Relaxed surfaces of Mn4Fe2Ga3 (P-3m1)

Miller indices refer to the conventional cell with roughly a = 4.2 Å, c = 7.6 Å. A slab's termination, or an adsorbate's site, needn't be the most stable one. Unless it was free, the lattice is the bulk crystal's, which may come from another functional.

A (11-20) slab with O added as an adsorbate (10 Fe, 15 Ga, 20 Mn and 1 O atoms, net moment 99.3 μB), relaxed in r2SCAN with the first 27 atoms held:
46
Lattice="7.3289 0 0 0 7.8864 0 0 0 22.7427" pbc="T T F"
Ga 0 0 5.398
Mn 2.37 0.903 5.77
Mn 0.023 2.555 5.794
Mn 7.306 5.331 5.794
Mn 4.959 6.983 5.77
Ga 4.836 1.822 5.867
Ga 2.493 6.064 5.867
Fe 2.44 3.577 6.118
Fe 4.889 4.31 6.118
Ga 3.664 0 7.928
Mn 6.159 0.804 7.961
Ga 1.229 1.945 7.983
Fe 6.132 3.448 8.009
Fe 1.197 4.438 8.009
Ga 6.1 5.941 7.983
Mn 1.17 7.083 7.961
Mn 3.682 2.627 8.066
Mn 3.647 5.259 8.066
Ga 0 0 10.121
Mn 2.466 0.879 10.121
Ga 4.95 1.844 10.121
Mn 0.027 2.632 10.121
Fe 2.424 3.536 10.121
Fe 4.905 4.35 10.121
Mn 7.302 5.254 10.121
Ga 2.379 6.042 10.121
Mn 4.863 7.008 10.121
Mn 6.135 0.802 12.239
Mn 3.68 2.603 12.209
Fe 6.117 3.441 12.242
Fe 1.183 4.458 12.237
Mn 3.658 5.227 12.215
Ga 6.114 5.943 12.246
Mn 1.168 7.083 12.237
Ga 1.222 1.956 12.252
Ga 3.67 7.849 12.364
Fe 2.365 3.552 14.132
Fe 4.814 4.101 14.224
Ga 2.389 6.066 14.329
Ga 4.802 1.637 14.393
Mn 7.308 2.523 14.441
Mn 2.33 0.871 14.486
Mn 7.282 5.294 14.531
Ga 7.284 0.004 14.626
Mn 4.886 6.863 14.62
O 5.599 5.279 15.454

A (11-20) slab (10 Fe, 15 Ga and 20 Mn atoms, net moment 99.6 μB), relaxed in r2SCAN with the first 27 atoms held:
45
Lattice="7.3289 0 0 0 7.8864 0 0 0 22.7427" pbc="T T F"
Ga 0 0 5.398
Mn 2.37 0.903 5.77
Mn 0.023 2.555 5.794
Mn 7.306 5.331 5.794
Mn 4.959 6.983 5.77
Ga 4.836 1.822 5.867
Ga 2.493 6.064 5.867
Fe 2.44 3.577 6.118
Fe 4.889 4.31 6.118
Ga 3.664 0 7.928
Mn 6.159 0.804 7.961
Ga 1.229 1.945 7.983
Fe 6.132 3.448 8.009
Fe 1.197 4.438 8.009
Ga 6.1 5.941 7.983
Mn 1.17 7.083 7.961
Mn 3.682 2.627 8.066
Mn 3.647 5.259 8.066
Ga 0 0 10.121
Mn 2.466 0.879 10.121
Ga 4.95 1.844 10.121
Mn 0.027 2.632 10.121
Fe 2.424 3.536 10.121
Fe 4.905 4.35 10.121
Mn 7.302 5.254 10.121
Ga 2.379 6.042 10.121
Mn 4.863 7.008 10.121
Mn 3.68 2.627 12.175
Fe 6.133 3.444 12.23
Fe 1.197 4.441 12.23
Mn 3.649 5.257 12.178
Mn 6.156 0.8 12.28
Ga 1.224 1.948 12.262
Ga 6.103 5.936 12.263
Mn 1.171 7.083 12.281
Ga 3.663 7.885 12.319
Fe 2.436 3.574 14.121
Fe 4.892 4.305 14.12
Ga 4.832 1.818 14.372
Ga 2.492 6.062 14.372
Mn 2.366 0.902 14.469
Mn 0.017 2.559 14.45
Mn 7.308 5.329 14.451
Mn 4.957 6.978 14.472
Ga 7.325 0.001 14.836
